Relaxed structures from a DFT study of W(cyclo[CCHCHCHCHCH])(C6H6) adsorbed on Si-terminated tetragonal WSi2(112)

They can include metastable forms and reference structures, such as a clean host or a free molecule. Learned potentials proposed many of the starting structures, and made any amorphous part.

A slab (C12H11Si80W33), relaxed in rev-vdW-DF2 with the first 64 atoms held:
136
Lattice="12.8777 0 0 -0.055 12.8776 0 0 0 27.5" pbc="T T F"
Si 3.079 3.092 6
Si 9.518 3.092 6
Si 6.285 6.311 6
Si 12.723 6.311 6
Si 3.051 9.531 6
Si 9.49 9.531 6
Si 6.257 12.75 6
Si 12.696 12.75 6
Si 5.51 2.3 6.67
Si 11.949 2.3 6.67
Si 2.277 5.519 6.67
Si 8.715 5.519 6.67
Si 5.482 8.739 6.67
Si 11.921 8.739 6.67
Si 2.249 11.958 6.67
Si 8.688 11.958 6.67
W 1.479 1.485 7.322
W 7.918 1.485 7.322
W 4.685 4.705 7.322
W 11.123 4.705 7.322
W 1.451 7.924 7.322
W 7.89 7.924 7.322
W 4.657 11.144 7.322
W 11.096 11.144 7.322
Si 3.887 0.671 7.973
Si 10.326 0.671 7.973
Si 0.654 3.89 7.973
Si 7.093 3.89 7.973
Si 3.86 7.109 7.973
Si 10.299 7.109 7.973
Si 0.626 10.329 7.973
Si 7.065 10.329 7.973
Si 3.085 3.098 8.643
Si 9.524 3.098 8.643
Si 6.29 6.317 8.643
Si 12.729 6.317 8.643
Si 3.057 9.537 8.643
Si 9.496 9.537 8.643
Si 6.263 12.756 8.643
Si 12.702 12.756 8.643
W 5.493 2.283 9.294
W 11.932 2.283 9.294
W 2.26 5.503 9.294
W 8.699 5.503 9.294
W 5.465 8.722 9.294
W 11.904 8.722 9.294
W 2.232 11.941 9.294
W 8.671 11.941 9.294
Si 1.462 1.469 9.946
Si 7.901 1.469 9.946
Si 4.668 4.688 9.946
Si 11.107 4.688 9.946
Si 1.435 7.907 9.946
Si 7.874 7.907 9.946
Si 4.64 11.127 9.946
Si 11.079 11.127 9.946
Si 3.893 0.676 10.616
Si 10.332 0.676 10.616
Si 0.66 3.896 10.616
Si 7.099 3.896 10.616
Si 3.866 7.115 10.616
Si 10.304 7.115 10.616
Si 0.632 10.335 10.616
Si 7.071 10.335 10.616
W 3.076 3.089 11.267
W 9.518 3.098 11.284
W 6.28 6.308 11.258
W 12.729 6.307 11.263
W 3.057 9.532 11.28
W 9.48 9.523 11.289
W 12.695 12.75 11.267
W 6.251 12.758 11.261
Si 5.509 2.294 11.877
Si 11.951 2.296 11.878
Si 2.274 5.512 11.88
Si 8.711 5.514 11.888
Si 5.47 8.74 11.888
Si 11.917 8.718 11.877
Si 2.258 11.953 11.878
Si 8.669 11.952 11.874
Si 7.861 7.899 12.575
Si 11.079 11.139 12.721
Si 1.453 1.468 12.765
Si 7.889 1.457 12.79
Si 4.649 4.683 12.756
Si 11.093 4.699 12.757
Si 1.412 7.908 12.793
Si 4.64 11.117 12.788
W 3.926 0.699 13.182
W 10.364 0.691 13.18
W 0.684 3.922 13.184
W 7.122 3.912 13.186
W 3.874 7.131 13.177
W 10.318 7.144 13.185
W 7.101 10.349 13.179
W 0.65 10.366 13.176
Si 3.051 3.098 13.886
Si 9.49 3.086 13.9
Si 6.215 6.263 13.913
Si 12.67 6.327 13.891
Si 3.036 9.526 13.897
Si 6.256 12.729 13.884
Si 12.67 12.757 13.886
Si 9.436 9.519 14.016
Si 5.467 2.447 14.375
Si 11.902 2.458 14.381
Si 2.232 5.668 14.385
Si 8.637 5.675 14.42
Si 5.588 8.696 14.421
Si 11.833 8.973 14.361
Si 8.756 12.009 14.372
Si 2.207 12.111 14.376
W 7.864 7.944 15.15
C 9.014 9.156 16.564
H 7.556 10.767 16.732
H 10.684 7.771 16.778
C 8.546 10.412 17.039
C 10.281 8.749 17.067
H 5.598 3.714 17.225
H 3.78 5.421 17.171
C 4.822 5.741 17.228
C 5.85 4.776 17.254
C 7.174 5.168 17.329
C 5.13 7.088 17.286
H 4.333 7.835 17.281
H 7.969 4.42 17.361
C 7.508 6.541 17.383
C 6.478 7.51 17.365
H 8.528 6.838 17.636
H 6.706 8.548 17.615
C 11.031 9.544 17.938
C 9.293 11.208 17.914
H 8.891 12.169 18.243
H 12.004 9.19 18.288
C 10.548 10.786 18.355
H 11.138 11.412 19.025

A slab (C12H11Si80W33), relaxed in rev-vdW-DF2 with the first 64 atoms held:
136
Lattice="12.8777 0 0 -0.055 12.8776 0 0 0 27.5" pbc="T T F"
Si 3.079 3.092 6
Si 9.518 3.092 6
Si 6.285 6.311 6
Si 12.723 6.311 6
Si 3.051 9.531 6
Si 9.49 9.531 6
Si 6.257 12.75 6
Si 12.696 12.75 6
Si 5.51 2.3 6.67
Si 11.949 2.3 6.67
Si 2.277 5.519 6.67
Si 8.715 5.519 6.67
Si 5.482 8.739 6.67
Si 11.921 8.739 6.67
Si 2.249 11.958 6.67
Si 8.688 11.958 6.67
W 1.479 1.485 7.322
W 7.918 1.485 7.322
W 4.685 4.705 7.322
W 11.123 4.705 7.322
W 1.451 7.924 7.322
W 7.89 7.924 7.322
W 4.657 11.144 7.322
W 11.096 11.144 7.322
Si 3.887 0.671 7.973
Si 10.326 0.671 7.973
Si 0.654 3.89 7.973
Si 7.093 3.89 7.973
Si 3.86 7.109 7.973
Si 10.299 7.109 7.973
Si 0.626 10.329 7.973
Si 7.065 10.329 7.973
Si 3.085 3.098 8.643
Si 9.524 3.098 8.643
Si 6.29 6.317 8.643
Si 12.729 6.317 8.643
Si 3.057 9.537 8.643
Si 9.496 9.537 8.643
Si 6.263 12.756 8.643
Si 12.702 12.756 8.643
W 5.493 2.283 9.294
W 11.932 2.283 9.294
W 2.26 5.503 9.294
W 8.699 5.503 9.294
W 5.465 8.722 9.294
W 11.904 8.722 9.294
W 2.232 11.941 9.294
W 8.671 11.941 9.294
Si 1.462 1.469 9.946
Si 7.901 1.469 9.946
Si 4.668 4.688 9.946
Si 11.107 4.688 9.946
Si 1.435 7.907 9.946
Si 7.874 7.907 9.946
Si 4.64 11.127 9.946
Si 11.079 11.127 9.946
Si 3.893 0.676 10.616
Si 10.332 0.676 10.616
Si 0.66 3.896 10.616
Si 7.099 3.896 10.616
Si 3.866 7.115 10.616
Si 10.304 7.115 10.616
Si 0.632 10.335 10.616
Si 7.071 10.335 10.616
W 3.088 3.084 11.257
W 9.514 3.089 11.259
W 6.289 6.311 11.283
W 12.714 6.303 11.306
W 3.05 9.529 11.264
W 9.481 9.541 11.258
W 6.253 12.749 11.264
W 12.7 12.753 11.28
Si 5.504 2.302 11.882
Si 11.947 2.293 11.852
Si 2.281 5.495 11.888
Si 8.706 5.522 11.877
Si 5.471 8.744 11.881
Si 11.908 8.733 11.886
Si 2.25 11.956 11.884
Si 8.679 11.95 11.878
Si 11.095 4.69 12.605
Si 7.886 1.448 12.737
Si 1.432 7.918 12.731
Si 1.464 1.465 12.779
Si 4.655 4.679 12.809
Si 7.875 7.903 12.754
Si 4.636 11.118 12.774
Si 11.069 11.113 12.777
W 3.918 0.707 13.181
W 10.348 0.687 13.169
W 0.672 3.906 13.185
W 7.146 3.916 13.198
W 3.877 7.143 13.18
W 10.31 7.169 13.173
W 0.657 10.349 13.176
W 7.095 10.363 13.184
Si 9.508 3.029 13.902
Si 3.056 3.101 13.88
Si 6.28 6.287 13.893
Si 3.057 9.515 13.879
Si 9.477 9.526 13.878
Si 6.249 12.737 13.881
Si 12.696 12.725 13.895
Si 12.635 6.266 14.012
Si 5.606 2.308 14.392
Si 11.964 2.326 14.381
Si 8.904 5.434 14.381
Si 2.195 5.702 14.373
Si 5.658 8.677 14.388
Si 11.947 8.839 14.395
Si 2.354 11.959 14.395
Si 8.737 12.018 14.392
W 11.167 4.562 15.178
C 11.756 2.756 16.407
H 1.029 3.094 16.425
H 10.564 7.014 16.433
H 9.718 2.012 16.636
C 0.22 2.466 16.809
H 0.138 6.709 16.835
C 10.763 1.865 16.922
C 10.921 6.147 16.989
C 12.3 6.027 17.3
H 8.937 5.388 17.451
C 0.54 1.385 17.632
C 11.081 0.791 17.744
C 10.005 5.292 17.655
H 1.585 1.195 17.888
H 10.287 0.129 18.094
C 12.412 0.538 18.094
C 12.723 5.158 18.313
H 0.907 5.101 18.56
C 10.445 4.44 18.675
H 12.608 12.552 18.714
C 11.797 4.388 19.02
H 9.723 3.818 19.206
H 12.135 3.729 19.82

A slab (C12H11Si80W33), relaxed in rev-vdW-DF2 with the first 64 atoms held:
136
Lattice="12.8777 0 0 -0.055 12.8776 0 0 0 27.5" pbc="T T F"
Si 3.079 3.092 6
Si 9.518 3.092 6
Si 6.285 6.311 6
Si 12.723 6.311 6
Si 3.051 9.531 6
Si 9.49 9.531 6
Si 6.257 12.75 6
Si 12.696 12.75 6
Si 5.51 2.3 6.67
Si 11.949 2.3 6.67
Si 2.277 5.519 6.67
Si 8.715 5.519 6.67
Si 5.482 8.739 6.67
Si 11.921 8.739 6.67
Si 2.249 11.958 6.67
Si 8.688 11.958 6.67
W 1.479 1.485 7.322
W 7.918 1.485 7.322
W 4.685 4.705 7.322
W 11.123 4.705 7.322
W 1.451 7.924 7.322
W 7.89 7.924 7.322
W 4.657 11.144 7.322
W 11.096 11.144 7.322
Si 3.887 0.671 7.973
Si 10.326 0.671 7.973
Si 0.654 3.89 7.973
Si 7.093 3.89 7.973
Si 3.86 7.109 7.973
Si 10.299 7.109 7.973
Si 0.626 10.329 7.973
Si 7.065 10.329 7.973
Si 3.085 3.098 8.643
Si 9.524 3.098 8.643
Si 6.29 6.317 8.643
Si 12.729 6.317 8.643
Si 3.057 9.537 8.643
Si 9.496 9.537 8.643
Si 6.263 12.756 8.643
Si 12.702 12.756 8.643
W 5.493 2.283 9.294
W 11.932 2.283 9.294
W 2.26 5.503 9.294
W 8.699 5.503 9.294
W 5.465 8.722 9.294
W 11.904 8.722 9.294
W 2.232 11.941 9.294
W 8.671 11.941 9.294
Si 1.462 1.469 9.946
Si 7.901 1.469 9.946
Si 4.668 4.688 9.946
Si 11.107 4.688 9.946
Si 1.435 7.907 9.946
Si 7.874 7.907 9.946
Si 4.64 11.127 9.946
Si 11.079 11.127 9.946
Si 3.893 0.676 10.616
Si 10.332 0.676 10.616
Si 0.66 3.896 10.616
Si 7.099 3.896 10.616
Si 3.866 7.115 10.616
Si 10.304 7.115 10.616
Si 0.632 10.335 10.616
Si 7.071 10.335 10.616
W 3.074 3.103 11.272
W 9.522 3.09 11.262
W 6.285 6.318 11.279
W 12.722 6.308 11.266
W 3.044 9.522 11.256
W 9.493 9.525 11.263
W 6.251 12.737 11.289
W 12.7 12.749 11.282
Si 5.508 2.299 11.873
Si 11.941 2.303 11.878
Si 2.266 5.513 11.876
Si 8.715 5.521 11.883
Si 5.478 8.727 11.861
Si 11.912 8.738 11.884
Si 8.695 11.94 11.884
Si 2.239 11.957 11.876
Si 4.622 11.14 12.579
Si 1.426 7.882 12.737
Si 1.467 1.458 12.763
Si 7.902 1.475 12.752
Si 4.675 4.673 12.775
Si 11.102 4.679 12.77
Si 7.868 7.907 12.798
Si 11.07 11.113 12.808
W 3.911 0.72 13.142
W 10.346 0.703 13.179
W 0.689 3.92 13.189
W 7.121 3.902 13.172
W 3.885 7.123 13.182
W 10.325 7.143 13.186
W 0.676 10.354 13.196
W 7.073 10.364 13.192
Si 3.093 3.043 13.893
Si 9.518 3.072 13.88
Si 6.28 6.281 13.897
Si 12.722 6.283 13.883
Si 3.043 9.467 13.901
Si 9.474 9.528 13.884
Si 6.193 12.73 13.941
Si 12.698 12.727 13.894
Si 12.101 2.253 14.381
Si 2.399 5.497 14.376
Si 8.799 5.509 14.386
Si 12.08 8.693 14.392
Si 5.447 8.799 14.421
Si 2.443 11.869 14.387
Si 8.688 12.058 14.374
Si 5.599 2.298 14.467
W 4.685 11.061 15.14
C 5.485 1.95 16.52
C 5.284 9.3 16.465
H 7.44 9.594 16.462
H 7.421 0.928 16.742
H 3.225 8.632 16.729
C 6.336 0.788 16.755
C 4.073 1.754 16.903
H 5.931 2.894 16.871
C 6.607 9.072 16.945
H 3.425 2.633 16.955
C 5.764 12.413 17.043
C 4.254 8.534 17.087
C 4.331 12.189 17.128
C 3.57 0.52 17.157
H 6.461 11.624 17.334
H 2.512 0.413 17.418
H 4.002 11.371 17.782
C 6.876 8.182 17.983
C 4.522 7.652 18.127
H 7.906 8.033 18.315
H 3.704 7.087 18.579
C 5.834 7.47 18.577
H 6.043 6.761 19.38

A slab (C12H11Si80W33), relaxed in rev-vdW-DF2 with the first 64 atoms held:
136
Lattice="12.8777 0 0 -0.055 12.8776 0 0 0 27.5" pbc="T T F"
Si 3.079 3.092 6
Si 9.518 3.092 6
Si 6.285 6.311 6
Si 12.723 6.311 6
Si 3.051 9.531 6
Si 9.49 9.531 6
Si 6.257 12.75 6
Si 12.696 12.75 6
Si 5.51 2.3 6.67
Si 11.949 2.3 6.67
Si 2.277 5.519 6.67
Si 8.715 5.519 6.67
Si 5.482 8.739 6.67
Si 11.921 8.739 6.67
Si 2.249 11.958 6.67
Si 8.688 11.958 6.67
W 1.479 1.485 7.322
W 7.918 1.485 7.322
W 4.685 4.705 7.322
W 11.123 4.705 7.322
W 1.451 7.924 7.322
W 7.89 7.924 7.322
W 4.657 11.144 7.322
W 11.096 11.144 7.322
Si 3.887 0.671 7.973
Si 10.326 0.671 7.973
Si 0.654 3.89 7.973
Si 7.093 3.89 7.973
Si 3.86 7.109 7.973
Si 10.299 7.109 7.973
Si 0.626 10.329 7.973
Si 7.065 10.329 7.973
Si 3.085 3.098 8.643
Si 9.524 3.098 8.643
Si 6.29 6.317 8.643
Si 12.729 6.317 8.643
Si 3.057 9.537 8.643
Si 9.496 9.537 8.643
Si 6.263 12.756 8.643
Si 12.702 12.756 8.643
W 5.493 2.283 9.294
W 11.932 2.283 9.294
W 2.26 5.503 9.294
W 8.699 5.503 9.294
W 5.465 8.722 9.294
W 11.904 8.722 9.294
W 2.232 11.941 9.294
W 8.671 11.941 9.294
Si 1.462 1.469 9.946
Si 7.901 1.469 9.946
Si 4.668 4.688 9.946
Si 11.107 4.688 9.946
Si 1.435 7.907 9.946
Si 7.874 7.907 9.946
Si 4.64 11.127 9.946
Si 11.079 11.127 9.946
Si 3.893 0.676 10.616
Si 10.332 0.676 10.616
Si 0.66 3.896 10.616
Si 7.099 3.896 10.616
Si 3.866 7.115 10.616
Si 10.304 7.115 10.616
Si 0.632 10.335 10.616
Si 7.071 10.335 10.616
W 3.076 3.088 11.266
W 9.517 3.098 11.283
W 6.279 6.308 11.257
W 12.729 6.307 11.264
W 3.057 9.532 11.282
W 9.479 9.525 11.29
W 12.696 12.749 11.267
W 6.25 12.757 11.261
Si 5.509 2.294 11.879
Si 11.951 2.296 11.878
Si 2.275 5.511 11.878
Si 8.709 5.514 11.893
Si 5.47 8.741 11.884
Si 11.917 8.717 11.877
Si 2.258 11.953 11.878
Si 8.669 11.952 11.875
Si 7.862 7.898 12.575
Si 11.079 11.14 12.72
Si 1.452 1.468 12.764
Si 7.887 1.457 12.791
Si 4.648 4.683 12.755
Si 11.09 4.7 12.756
Si 1.411 7.909 12.79
Si 4.64 11.119 12.787
W 3.927 0.7 13.183
W 10.364 0.692 13.179
W 0.683 3.922 13.184
W 7.122 3.912 13.189
W 3.874 7.13 13.175
W 10.314 7.144 13.181
W 0.651 10.365 13.178
W 7.102 10.353 13.183
Si 3.047 3.099 13.886
Si 9.488 3.086 13.899
Si 6.216 6.264 13.911
Si 12.663 6.327 13.893
Si 3.036 9.526 13.899
Si 6.253 12.734 13.884
Si 12.668 12.757 13.887
Si 9.436 9.52 14.015
Si 5.452 2.465 14.381
Si 11.894 2.468 14.38
Si 2.216 5.684 14.377
Si 8.633 5.678 14.436
Si 5.586 8.699 14.408
Si 11.824 8.982 14.361
Si 8.745 12.024 14.372
Si 2.2 12.12 14.376
W 7.86 7.95 15.149
C 9.07 9.099 16.566
H 10.686 7.645 16.732
H 7.682 10.766 16.78
C 10.329 8.634 17.039
H 5.077 4.049 17.125
C 8.661 10.365 17.067
H 7.514 4.475 17.205
C 5.449 5.072 17.201
C 6.811 5.31 17.243
H 3.466 5.949 17.254
C 4.539 6.147 17.269
C 7.304 6.633 17.345
C 5.001 7.448 17.363
C 6.389 7.709 17.399
H 4.296 8.28 17.427
H 8.354 6.801 17.595
H 6.743 8.709 17.652
C 11.124 9.386 17.911
C 9.457 11.12 17.934
H 12.086 8.987 18.241
C 10.699 10.642 18.35
H 9.101 12.094 18.279
H 11.325 11.236 19.017
